Relaxed structures: Fm-3m AgBr(110) on P3221 SiO2(01-11)

4 cells of AgBr(110) on 3 of SiO2(01-11), with [1-12] along [1-213]; the film is strained by +4.0% and +3.2% in the plane and −4.7% along its normal. The learned potential PET-MAD placed the film on the substrate, for up to three pairs of terminations. DFT then relaxed up to 6 Å on each side of the interface, with the rest of the substrate held and the rest of the film rigid, and the same atoms of each slab alone.

The interface (44 Ag, 44 Br, 108 O and 54 Si atoms), relaxed in r2SCAN+rVV10:
250
Lattice="-2.437 6.8404 0 -12.185 -6.8404 0 0 0 53.76" pbc="T T F"
O -13.514 -1.362 6.709
O -8.64 -1.362 6.709
O -3.766 -1.362 6.709
O -10.377 -3.368 7.508
O -7.94 3.472 7.508
O -3.065 3.472 7.508
Si -9.454 -2.025 7.823
Si -4.58 -2.025 7.823
Si -2.143 4.815 7.823
O -12.298 -5.225 7.973
O -9.861 1.616 7.973
O -4.987 1.616 7.973
Si -10.875 -4.575 8.393
Si -8.438 2.265 8.393
Si -3.564 2.265 8.393
O -12.319 0.99 8.522
O -7.445 0.99 8.522
O -2.571 0.99 8.522
O -10.539 -0.976 8.612
O -5.665 -0.976 8.612
O -3.228 5.864 8.612
Si -10.815 0.562 8.679
Si -5.941 0.562 8.679
Si -1.067 0.562 8.679
O -13.479 -2.534 9.181
O -8.605 -2.534 9.181
O -6.168 4.306 9.181
O -11.085 -4.132 9.954
O -8.648 2.708 9.954
O -3.774 2.708 9.954
O -10.47 0.84 10.624
O -5.596 0.84 10.624
O -0.722 0.84 10.624
Si -13.465 -2.137 10.712
Si -8.591 -2.137 10.712
Si -6.154 4.703 10.712
O -12.473 -0.868 10.996
O -7.599 -0.867 10.996
O -2.725 -0.868 10.996
Si -12.012 -4.604 11.146
Si -9.575 2.236 11.146
Si -4.701 2.236 11.146
O -10.006 -1.704 11.347
O -5.132 -1.704 11.347
O -2.695 5.136 11.347
O -13.042 -3.454 11.575
O -8.168 -3.454 11.575
Si -11.025 -0.511 11.566
Si -6.151 -0.511 11.566
Si -1.277 -0.511 11.566
O -5.731 3.386 11.575
O -11.078 -4.918 12.402
O -8.641 1.922 12.402
O -3.767 1.922 12.402
O -11.078 -0.194 13.142
O -6.204 -0.194 13.142
O -1.33 -0.194 13.142
Si -11.053 -4.657 13.997
Si -8.616 2.183 13.997
Si -3.742 2.183 13.997
O -12.947 -1.725 14.146
O -8.073 -1.725 14.146
O -3.199 -1.725 14.146
O -10.093 -3.396 14.318
O -7.656 3.445 14.318
O -2.782 3.444 14.318
Si -12.012 -0.438 14.433
Si -7.138 -0.438 14.433
Si -2.264 -0.438 14.433
O -12.53 -4.321 14.548
O -10.093 2.519 14.548
O -5.219 2.519 14.548
O -12.947 0.849 14.72
O -8.073 0.849 14.72
O -3.199 0.849 14.72
Si -13.49 -3.06 14.868
Si -8.616 -3.06 14.868
Si -6.179 3.78 14.868
O -11.078 -0.683 15.723
O -6.204 -0.683 15.723
O -1.33 -0.683 15.723
O -13.515 -2.799 16.464
O -8.641 -2.799 16.464
O -6.204 4.042 16.464
Si -11.053 -0.421 17.319
Si -6.179 -0.421 17.319
Si -1.305 -0.421 17.319
O -10.51 -4.33 17.467
O -8.073 2.51 17.467
O -3.199 2.51 17.467
O -10.093 0.84 17.639
O -5.219 0.84 17.639
O -0.345 0.84 17.639
Si -9.575 -3.043 17.754
Si -7.138 3.797 17.754
Si -2.264 3.797 17.754
O -12.53 -0.085 17.869
O -7.656 -0.085 17.869
O -2.782 -0.085 17.869
O -10.51 -1.756 18.042
O -5.636 -1.756 18.042
O -3.199 5.085 18.042
Si -11.053 -5.665 18.19
Si -8.616 1.176 18.19
Si -3.742 1.176 18.19
O -8.641 -3.287 19.045
O -6.204 3.553 19.045
O -1.33 3.553 19.045
O -11.078 -5.403 19.785
O -8.641 1.437 19.785
O -3.767 1.437 19.785
Si -13.492 -3.042 20.649
Si -8.593 -3.022 20.645
Si -6.171 3.824 20.645
O -10.563 -0.101 20.764
O -0.733 -0.123 20.826
O -7.622 -1.767 20.949
O -5.585 -0.093 20.898
O -12.524 -1.799 21.002
O -5.208 5.084 20.959
Si -12.005 -5.659 21.077
Si -9.595 1.161 21.051
Si -4.663 1.217 21.111
O -10.064 -2.679 21.21
O -5.206 -2.692 21.207
O -2.787 4.123 21.192
O -12.959 -4.386 21.363
O -8.045 -4.362 21.37
O -5.623 2.492 21.368
Si -11.048 -1.435 21.546
Si -6.166 -1.441 21.572
Si -3.736 5.388 21.551
O -11.02 -5.855 22.337
O -8.623 0.81 22.286
O -3.683 1.074 22.386
O -11.039 -1.152 23.136
O -3.76 5.612 23.14
O -6.236 -1.239 23.165
Si -11.028 -5.63 23.93
Si -8.595 1.145 23.857
Si -3.684 1.238 23.996
O -7.646 2.438 24.069
O -12.865 -2.656 24.175
O -5.679 4.174 24.173
O -10.095 -4.357 24.312
O -8.099 -2.685 24.313
O -10.094 1.512 24.329
O -12.53 -5.301 24.438
O -2.75 2.51 24.437
Si -11.905 -1.354 24.502
Si -7.068 -1.42 24.549
O -5.184 1.578 24.512
Si -4.646 5.41 24.496
O -12.954 -0.109 24.664
O -8.071 -0.117 24.702
O -3.132 -0.1 24.661
Si -6.231 2.79 24.74
Si -8.588 -4.115 24.814
Si -1.224 2.834 24.814
O -6.174 -1.6 25.826
O -11.079 -1.454 25.847
O -3.755 5.105 25.766
Br -6.63 2.875 26.929
Br -8.547 -4.297 27.045
Br -13.11 -3.762 27.045
Ag -9.148 -1.255 26.987
Ag -3.832 3.369 27.265
Ag -3.138 6.399 27.347
Ag -12.324 -0.71 27.548
Ag -6.514 -0.54 27.555
Br -3.492 0.595 27.795
Br -11.479 -6.439 29.283
Br -10.197 -2.071 29.374
Ag -4.619 -1.036 29.62
Br -7.251 0.592 29.644
Ag -2.465 2.329 29.625
Br -4.623 4.285 29.721
Ag -8.24 -3.446 30.448
Ag -10.9 -4.377 31.292
Br -13.236 -2.949 31.337
Br -5.803 -2.809 31.288
Ag -5.814 2.328 31.377
Ag -8.683 -0.807 31.509
Br -10.99 0.883 31.486
Ag -3.269 5.877 31.456
Br -3.472 0.636 31.6
Br -12.057 -6.135 33.393
Br -9.62 -2.715 33.393
Ag -12.057 -1.005 33.393
Ag -4.746 -1.005 33.393
Br -7.183 0.705 33.393
Ag -9.62 2.415 33.393
Ag -2.309 2.415 33.393
Br -4.746 4.125 33.393
Ag -10.838 -4.425 35.328
Br -13.275 -2.715 35.328
Br -5.964 -2.715 35.328
Ag -8.401 -1.005 35.328
Br -10.838 0.705 35.328
Br -3.527 0.705 35.328
Ag -5.964 2.415 35.328
Ag -3.527 5.835 35.328
Br -12.057 -6.135 37.262
Br -9.62 -2.715 37.262
Ag -12.057 -1.005 37.262
Ag -4.746 -1.005 37.262
Br -7.183 0.705 37.262
Ag -9.62 2.415 37.262
Ag -2.309 2.415 37.262
Br -4.746 4.125 37.262
Ag -10.838 -4.425 39.197
Br -13.275 -2.715 39.197
Br -5.964 -2.715 39.197
Ag -8.401 -1.005 39.197
Br -10.838 0.705 39.197
Br -3.527 0.705 39.197
Ag -5.964 2.415 39.197
Ag -3.527 5.835 39.197
Br -12.057 -6.135 41.132
Br -9.62 -2.715 41.132
Ag -12.057 -1.005 41.132
Ag -4.746 -1.005 41.132
Br -7.183 0.705 41.132
Ag -9.62 2.415 41.132
Ag -2.309 2.415 41.132
Br -4.746 4.125 41.132
Ag -10.848 -4.42 43.012
Ag -8.411 -1 43.012
Ag -5.974 2.421 43.012
Ag -3.537 5.841 43.012
Br -13.276 -2.715 43.101
Br -5.965 -2.715 43.101
Br -10.839 0.705 43.101
Br -3.528 0.705 43.101
Br -12.049 -6.143 44.958
Br -9.612 -2.722 44.958
Br -7.175 0.698 44.958
Br -4.738 4.118 44.958
Ag -12.042 -1.008 45.214
Ag -4.731 -1.008 45.214
Ag -9.605 2.412 45.214
Ag -2.294 2.412 45.214
Ag -10.808 -4.449 46.65
Ag -8.371 -1.029 46.65
Ag -5.934 2.391 46.65
Ag -3.497 5.812 46.65
Br -13.252 -2.72 47.031
Br -5.941 -2.72 47.031
Br -10.815 0.7 47.031
Br -3.504 0.7 47.031

The strained slab of Fm-3m AgBr(110) alone (44 Ag and 44 Br atoms), relaxed in r2SCAN+rVV10:
88
Lattice="-2.437 6.8404 0 -12.185 -6.8404 0 0 0 33.6" pbc="T T F"
Br -13.172 -2.999 6.766
Br -6.649 -2.432 6.757
Br -3.704 0.237 6.914
Br -10.584 0.67 6.898
Ag -8.606 -0.916 7.453
Ag -1.619 1.486 7.821
Ag -12.103 -1.125 8.411
Ag -8.857 2.716 8.716
Ag -5.073 -1.343 8.753
Ag -4.359 1.635 9.014
Ag -2.371 4.107 8.958
Ag -9.155 -5.101 9.063
Br -11.842 -6.363 9.3
Br -5.021 4.219 9.306
Br -9.914 -2.571 9.378
Br -7.179 0.753 9.374
Br -6.039 -2.645 11.153
Ag -10.952 -4.416 11.321
Br -13.295 -2.771 11.339
Ag -8.432 -1.023 11.254
Br -3.451 0.632 11.35
Ag -3.553 5.829 11.261
Br -10.76 0.682 11.376
Ag -6.053 2.47 11.371
Br -12.057 -6.153 13.229
Br -9.62 -2.733 13.229
Ag -12.057 -1.023 13.229
Ag -4.746 -1.023 13.229
Br -7.183 0.687 13.229
Ag -9.62 2.397 13.229
Ag -2.309 2.397 13.229
Br -4.746 4.108 13.229
Ag -10.839 -4.443 15.164
Br -13.276 -2.733 15.164
Br -5.965 -2.733 15.164
Ag -8.402 -1.023 15.164
Br -10.839 0.687 15.164
Br -3.528 0.687 15.164
Ag -5.965 2.397 15.164
Ag -3.528 5.818 15.164
Br -12.057 -6.153 17.099
Br -9.62 -2.733 17.099
Ag -12.057 -1.023 17.099
Ag -4.746 -1.023 17.099
Br -7.183 0.687 17.099
Ag -9.62 2.397 17.099
Ag -2.309 2.397 17.099
Br -4.746 4.108 17.099
Ag -10.839 -4.443 19.034
Br -13.276 -2.733 19.034
Br -5.965 -2.733 19.034
Ag -8.402 -1.023 19.034
Br -10.839 0.687 19.034
Br -3.528 0.687 19.034
Ag -5.965 2.397 19.034
Ag -3.528 5.818 19.034
Br -12.057 -6.153 20.968
Br -9.62 -2.733 20.968
Ag -12.057 -1.023 20.968
Ag -4.746 -1.023 20.968
Br -7.183 0.687 20.968
Ag -9.62 2.397 20.968
Ag -2.309 2.397 20.968
Br -4.746 4.108 20.968
Ag -10.848 -4.438 22.848
Ag -8.411 -1.017 22.848
Ag -5.974 2.403 22.848
Ag -3.537 5.823 22.848
Br -13.277 -2.732 22.938
Br -5.966 -2.732 22.938
Br -10.84 0.688 22.938
Br -3.529 0.688 22.938
Br -12.05 -6.16 24.794
Br -9.613 -2.74 24.794
Br -7.176 0.68 24.794
Br -4.739 4.1 24.794
Ag -12.043 -1.025 25.05
Ag -4.732 -1.025 25.05
Ag -9.606 2.395 25.05
Ag -2.295 2.395 25.05
Ag -10.809 -4.467 26.486
Ag -8.372 -1.046 26.486
Ag -5.935 2.374 26.486
Ag -3.498 5.794 26.486
Br -13.253 -2.738 26.868
Br -5.942 -2.738 26.868
Br -10.816 0.682 26.868
Br -3.505 0.682 26.868
